Relaxed structures from a DFT study of the hcp Ru(0001) / fcc Rh(111) junction

They can include metastable forms and reference structures, such as a clean host or a free molecule. Learned potentials proposed many of the starting structures, and made any amorphous part.

The stack (Rh40Ru40), relaxed in r2SCAN under constraints:
80
Lattice="7.1325 0 0 -1.0189 7.0594 0 0 0 33" pbc="T T F"
Ru 5.604 0.294 6.5
Ru 1.019 1.177 6.5
Ru 3.566 2.059 6.5
Ru 6.114 2.941 6.5
Ru 1.528 3.824 6.5
Ru 4.076 4.706 6.5
Ru -0.509 5.589 6.5
Ru 2.038 6.471 6.5
Ru 0 0 8.635
Ru 2.547 0.882 8.635
Ru 5.095 1.765 8.635
Ru 0.509 2.647 8.635
Ru 3.057 3.53 8.635
Ru 5.604 4.412 8.635
Ru 1.019 5.295 8.635
Ru 3.566 6.177 8.635
Ru 5.609 0.295 10.759
Ru 1.02 1.177 10.766
Ru 3.568 2.066 10.761
Ru 6.114 2.942 10.765
Ru 1.528 3.825 10.76
Ru 4.078 4.708 10.765
Ru -0.508 5.589 10.757
Ru 2.036 6.472 10.767
Ru 2.55 0.888 12.891
Ru 5.098 1.762 12.89
Ru 0.508 2.647 12.903
Ru 3.056 3.536 12.892
Ru 5.61 4.411 12.916
Ru 1.019 5.298 12.885
Ru 3.568 6.176 12.89
Ru -1.01 7.059 12.9
Rh 5.626 0.285 15.03
Ru 1.015 1.181 15.045
Rh 3.573 2.072 15.031
Ru 6.115 2.943 15.035
Rh 1.51 3.831 15.039
Ru 4.092 4.705 15.033
Ru -0.51 5.59 15.027
Rh 2.032 6.471 15.053
Rh 0.022 0.001 17.19
Ru 2.546 0.883 17.189
Rh 5.093 1.756 17.203
Ru 0.517 2.649 17.18
Rh 3.037 3.543 17.201
Rh 5.614 4.417 17.173
Ru 1.027 5.303 17.201
Ru 3.551 6.184 17.193
Rh 2.036 6.476 19.337
Rh 5.605 0.281 19.366
Rh 1.031 1.192 19.353
Rh 3.565 2.065 19.368
Rh 6.12 2.932 19.367
Rh 1.513 3.834 19.355
Rh 4.079 4.719 19.369
Rh -0.494 5.591 19.372
Rh 4.082 0.597 21.58
Rh 6.627 1.478 21.585
Rh 2.044 2.352 21.579
Rh 4.589 3.24 21.59
Rh 0.003 4.121 21.574
Rh 2.555 5.004 21.584
Rh 5.093 5.887 21.58
Rh 0.51 6.766 21.585
Rh 0 0.005 23.745
Rh 2.547 0.887 23.745
Rh 5.095 1.769 23.745
Rh 0.51 2.652 23.745
Rh 3.057 3.534 23.745
Rh 5.604 4.417 23.745
Rh 1.019 5.299 23.745
Rh 3.566 6.181 23.745
Rh 5.604 0.299 25.936
Rh 1.019 1.181 25.936
Rh 3.566 2.064 25.936
Rh 6.114 2.946 25.936
Rh 1.529 3.828 25.936
Rh 4.076 4.711 25.936
Rh -0.509 5.593 25.936
Rh 2.038 6.476 25.936

The stack (Rh40Ru40), relaxed in r2SCAN under constraints:
80
Lattice="7.1325 0 0 -1.0189 7.0594 0 0 0 33" pbc="T T F"
Ru 5.604 0.294 6.5
Ru 1.019 1.177 6.5
Ru 3.566 2.059 6.5
Ru 6.114 2.941 6.5
Ru 1.528 3.824 6.5
Ru 4.076 4.706 6.5
Ru -0.509 5.589 6.5
Ru 2.038 6.471 6.5
Ru 0 0 8.635
Ru 2.547 0.882 8.635
Ru 5.095 1.765 8.635
Ru 0.509 2.647 8.635
Ru 3.057 3.53 8.635
Ru 5.604 4.412 8.635
Ru 1.019 5.295 8.635
Ru 3.566 6.177 8.635
Ru 5.604 0.298 10.765
Ru 1.017 1.178 10.76
Ru 3.568 2.056 10.76
Ru 6.118 2.942 10.761
Ru 1.528 3.828 10.763
Ru 4.074 4.707 10.763
Ru -0.509 5.587 10.761
Ru 2.042 6.472 10.764
Ru 2.547 0.88 12.89
Ru 5.097 1.763 12.903
Ru 0.513 2.65 12.902
Ru 3.055 3.529 12.882
Ru 5.606 4.408 12.89
Ru 1.025 5.294 12.901
Ru 3.565 6.174 12.903
Ru 6.111 7.056 12.887
Ru 5.594 0.294 15.034
Rh 1.009 1.18 15.028
Rh 3.569 2.059 15.028
Ru 6.123 2.932 15.03
Rh 4.071 4.706 15.043
Rh -0.501 5.583 15.029
Ru 2.043 6.467 15.047
Ru 1.522 3.827 15.057
Rh 2.541 0.881 17.2
Rh 5.092 1.77 17.185
Ru 0.516 2.659 17.177
Ru 3.034 3.543 17.195
Rh 5.604 4.405 17.2
Ru 1.036 5.281 17.175
Ru 3.552 6.164 17.179
Rh 6.113 7.053 17.201
Rh 1.524 3.821 19.337
Rh 5.589 0.28 19.365
Rh 1.007 1.182 19.368
Rh 3.562 2.071 19.367
Rh 6.123 2.936 19.371
Rh 4.064 4.705 19.352
Rh -0.496 5.585 19.37
Rh 2.039 6.466 19.352
Rh 4.079 0.586 21.582
Rh 6.625 1.473 21.578
Rh 2.038 2.347 21.579
Rh 4.58 3.232 21.584
Rh -0.007 4.117 21.579
Rh 2.548 5.001 21.575
Rh 5.092 5.886 21.585
Rh 0.507 6.76 21.585
Rh 7.127 0 23.744
Rh 2.542 0.882 23.744
Rh 5.09 1.764 23.744
Rh 0.504 2.647 23.744
Rh 3.052 3.529 23.744
Rh 5.599 4.412 23.744
Rh 1.014 5.294 23.744
Rh 3.561 6.177 23.744
Rh 5.599 0.294 25.934
Rh 1.014 1.176 25.934
Rh 3.561 2.059 25.934
Rh 6.108 2.941 25.934
Rh 1.523 3.823 25.934
Rh 4.071 4.706 25.934
Rh -0.515 5.588 25.934
Rh 2.033 6.471 25.934

The stack (Rh40Ru40), relaxed in r2SCAN under constraints:
80
Lattice="7.1325 0 0 -1.0189 7.0594 0 0 0 33" pbc="T T F"
Ru 5.604 0.294 6.5
Ru 1.019 1.177 6.5
Ru 3.566 2.059 6.5
Ru 6.114 2.941 6.5
Ru 1.528 3.824 6.5
Ru 4.076 4.706 6.5
Ru -0.509 5.589 6.5
Ru 2.038 6.471 6.5
Ru 0 0 8.635
Ru 2.547 0.882 8.635
Ru 5.095 1.765 8.635
Ru 0.509 2.647 8.635
Ru 3.057 3.53 8.635
Ru 5.604 4.412 8.635
Ru 1.019 5.295 8.635
Ru 3.566 6.177 8.635
Ru 5.601 0.296 10.757
Ru 1.022 1.174 10.768
Ru 3.566 2.059 10.759
Ru 6.113 2.944 10.767
Ru 1.53 3.821 10.757
Ru 4.078 4.707 10.767
Ru -0.505 5.594 10.758
Ru 2.034 6.474 10.768
Ru 0.001 -0.001 12.903
Ru 2.549 0.883 12.918
Ru 5.094 1.765 12.889
Ru 0.513 2.643 12.887
Ru 3.057 3.529 12.889
Ru 5.607 4.415 12.891
Ru 1.018 5.295 12.903
Ru 3.563 6.179 12.886
Rh 5.599 0.296 15.027
Ru 1.031 1.166 15.05
Ru 3.559 2.053 15.028
Rh 6.116 2.939 15.045
Rh 1.529 3.822 15.027
Rh 4.071 4.71 15.045
Ru -0.5 5.602 15.026
Ru 2.023 6.483 15.05
Rh 7.129 0.001 17.189
Ru 2.549 0.889 17.165
Rh 5.089 1.769 17.205
Ru 0.51 2.647 17.197
Rh 3.057 3.528 17.204
Ru 5.607 4.421 17.189
Rh 1.016 5.295 17.19
Ru 3.562 6.182 17.196
Rh 5.592 0.29 19.372
Rh 1.023 1.182 19.352
Rh 3.559 2.056 19.377
Rh 6.118 2.95 19.352
Rh 1.521 3.816 19.372
Rh 4.08 4.716 19.353
Rh -0.514 5.588 19.375
Rh 2.039 6.479 19.352
Rh 4.074 0.591 21.575
Rh 6.623 1.473 21.591
Rh 2.038 2.355 21.575
Rh 4.585 3.238 21.592
Rh 0 4.121 21.577
Rh 2.546 5.003 21.591
Rh 5.094 5.886 21.576
Rh 0.508 6.767 21.589
Rh 7.128 0.003 23.747
Rh 2.543 0.886 23.747
Rh 5.091 1.768 23.747
Rh 0.505 2.65 23.747
Rh 3.053 3.533 23.747
Rh 5.6 4.415 23.747
Rh 1.015 5.298 23.747
Rh 3.562 6.18 23.747
Rh 5.6 0.297 25.938
Rh 1.015 1.18 25.938
Rh 3.562 2.062 25.938
Rh 6.109 2.945 25.938
Rh 1.524 3.827 25.938
Rh 4.072 4.709 25.938
Rh -0.514 5.592 25.938
Rh 2.034 6.474 25.938
